Relaxed structures: P6/mmm HfB2(10-11) on F-43m ScAuSn(110)

4 cells of HfB2(10-11) on 2 of ScAuSn(110), with [1-210] along [001]; the film is strained by +3.4% and +2.9% in the plane and −0.5% along its normal. The learned potential PET-MAD placed the film on the substrate, for up to three pairs of terminations. DFT then relaxed up to 6 Å on each side of the interface, with the rest of the substrate held and the rest of the film rigid, and the same atoms of each slab alone.

The interface (20 Au, 48 B, 24 Hf, 20 Sc and 20 Sn atoms), relaxed in r2SCAN+rVV10:
132
Lattice="0 6.4499 0 -9.1215 0 0 0 0 48" pbc="T T F"
Sn -6.846 0.13 7.036
Sn -2.285 0.13 7.036
Au -4.562 4.958 7.316
Au -0.001 4.958 7.316
Sc -6.842 3.28 7.367
Sc -2.281 3.28 7.367
Sc -9.12 0.005 9.532
Sc -4.559 0.005 9.532
Sn -4.562 3.204 9.544
Sn -0.001 3.204 9.544
Au -6.84 1.576 9.559
Au -2.279 1.576 9.559
Sn -6.841 0 11.831
Sn -2.28 0 11.831
Sc -6.841 3.225 11.831
Sc -2.28 3.225 11.831
Au -4.561 4.837 11.831
Au 0 4.837 11.831
Sc -4.561 0 14.111
Sc 0 0 14.111
Au -6.841 1.613 14.111
Au -2.28 1.613 14.111
Sn -4.561 3.225 14.111
Sn 0 3.225 14.111
Sn -6.841 0 16.391
Sn -2.28 0 16.391
Sc -6.841 3.225 16.391
Sc -2.28 3.225 16.391
Au -4.561 4.837 16.391
Au 0 4.837 16.391
Sc -4.561 0 18.672
Sc 0 0 18.672
Au -6.841 1.613 18.672
Au -2.28 1.613 18.672
Sn -4.561 3.225 18.672
Sn 0 3.225 18.672
Sn -6.841 0 20.952
Sn -2.28 0 20.952
Sc -6.841 3.225 20.952
Sc -2.28 3.225 20.952
Au -4.561 4.837 20.952
Au 0 4.837 20.952
Sc -4.561 0 23.233
Sc 0 0 23.233
Au -6.841 1.613 23.233
Au -2.28 1.613 23.233
Sn -4.561 3.225 23.233
Sn 0 3.225 23.233
Sn -6.851 6.368 25.44
Sc -2.285 3.331 25.47
Au -4.584 4.811 25.456
Au -0.045 4.904 25.502
Sn -2.301 0.121 25.593
Sc -6.871 3.123 25.571
Sn -4.689 3.059 27.681
Au -6.648 1.157 27.808
Au -2.219 1.976 27.828
Sc -0.139 0.244 27.884
Sn -8.925 3.534 27.933
Sc -4.432 6.054 27.907
B -0.842 2.173 29.829
B -5.34 3.933 29.826
B -5.358 0.708 29.888
B -0.813 5.463 29.882
Hf -2.816 3.886 30.129
Hf -7.358 5.491 30.144
Hf -7.372 2.291 30.191
Hf -2.804 0.623 30.26
B -0.217 0.622 30.45
B -4.761 5.525 30.433
B -4.785 2.284 30.535
B -0.251 3.854 30.516
B -8.192 0.647 31.9
B -3.637 2.281 31.924
B -8.195 3.867 31.911
B -3.637 5.492 31.931
Hf -5.633 0.66 32.281
Hf -1.075 2.261 32.267
Hf -5.623 3.884 32.269
Hf -1.06 5.48 32.283
B -3.049 0.655 32.638
B -7.61 2.263 32.622
B -3.05 3.877 32.612
B -7.608 5.49 32.597
B -6.477 2.268 34.05
B -1.918 3.875 34.05
B -6.479 5.488 34.047
B -1.917 0.655 34.057
Hf -8.46 0.653 34.397
Hf -3.901 2.272 34.407
Hf -8.465 3.874 34.397
Hf -3.904 5.489 34.403
B -5.899 0.653 34.754
B -1.338 2.266 34.754
B -5.899 3.878 34.754
B -1.338 5.491 34.754
B -4.749 0.653 36.168
B -0.188 2.266 36.168
B -4.749 3.878 36.168
B -0.188 5.491 36.168
Hf -2.189 0.654 36.519
Hf -6.75 2.267 36.519
Hf -2.189 3.879 36.519
Hf -6.75 5.492 36.519
B -8.733 0.654 36.867
B -4.172 2.266 36.867
B -8.733 3.879 36.867
B -4.172 5.491 36.867
B -7.587 0.653 38.308
B -3.026 2.265 38.308
B -7.587 3.878 38.308
B -3.026 5.49 38.308
Hf -5.006 0.653 38.606
Hf -0.445 2.265 38.606
Hf -5.006 3.878 38.606
Hf -0.445 5.49 38.606
B -2.428 0.654 38.998
B -6.989 2.266 38.998
B -2.428 3.879 38.998
B -6.989 5.491 38.998
B -1.244 0.653 40.525
B -5.805 2.266 40.525
B -1.244 3.878 40.525
B -5.805 5.491 40.525
Hf -7.805 0.654 40.724
Hf -3.244 2.267 40.724
Hf -7.805 3.879 40.724
Hf -3.244 5.492 40.724
B -5.154 0.652 40.981
B -0.593 2.265 40.981
B -5.154 3.877 40.981
B -0.593 5.49 40.981

The strained slab of P6/mmm HfB2(10-11) alone (48 B and 24 Hf atoms), relaxed in r2SCAN+rVV10:
72
Lattice="0 6.4499 0 -9.1215 0 0 0 0 25.6" pbc="T T F"
B -5.506 0.674 7.261
B -0.945 2.287 7.261
B -5.506 3.899 7.261
B -0.945 5.512 7.261
Hf -2.8 0.674 7.499
Hf -7.361 2.287 7.499
Hf -2.8 3.899 7.499
Hf -7.361 5.512 7.499
B -0.291 0.675 7.76
B -4.852 2.287 7.76
B -0.291 3.899 7.76
B -4.852 5.512 7.76
B -8.22 0.674 9.23
B -3.66 2.287 9.23
B -8.22 3.899 9.23
B -3.66 5.512 9.23
Hf -5.647 0.674 9.649
Hf -1.086 2.287 9.649
Hf -5.647 3.899 9.649
Hf -1.086 5.512 9.649
B -3.067 0.674 9.941
B -7.628 2.287 9.941
B -3.067 3.899 9.941
B -7.628 5.512 9.941
B -1.933 0.674 11.394
B -6.493 2.287 11.394
B -1.933 3.899 11.394
B -6.493 5.512 11.394
Hf -8.47 0.674 11.739
Hf -3.909 2.287 11.739
Hf -8.47 3.899 11.739
Hf -3.909 5.512 11.739
B -5.914 0.674 12.095
B -1.353 2.287 12.095
B -5.914 3.899 12.095
B -1.353 5.511 12.095
B -4.764 0.674 13.509
B -0.203 2.287 13.509
B -4.764 3.899 13.509
B -0.203 5.512 13.509
Hf -2.203 0.675 13.861
Hf -6.764 2.287 13.861
Hf -2.203 3.9 13.861
Hf -6.764 5.512 13.861
B -8.747 0.675 14.208
B -4.186 2.287 14.208
B -8.747 3.9 14.208
B -4.186 5.512 14.208
B -7.601 0.674 15.649
B -3.041 2.286 15.649
B -7.601 3.899 15.649
B -3.041 5.511 15.649
Hf -5.02 0.674 15.947
Hf -0.459 2.286 15.947
Hf -5.02 3.899 15.947
Hf -0.459 5.511 15.947
B -2.442 0.675 16.34
B -7.003 2.287 16.34
B -2.442 3.9 16.34
B -7.003 5.512 16.34
B -1.258 0.674 17.866
B -5.819 2.287 17.866
B -1.258 3.899 17.866
B -5.819 5.511 17.866
Hf -7.82 0.675 18.065
Hf -3.259 2.288 18.065
Hf -7.82 3.9 18.065
Hf -3.259 5.513 18.065
B -5.168 0.673 18.323
B -0.607 2.286 18.323
B -5.168 3.898 18.323
B -0.607 5.511 18.323
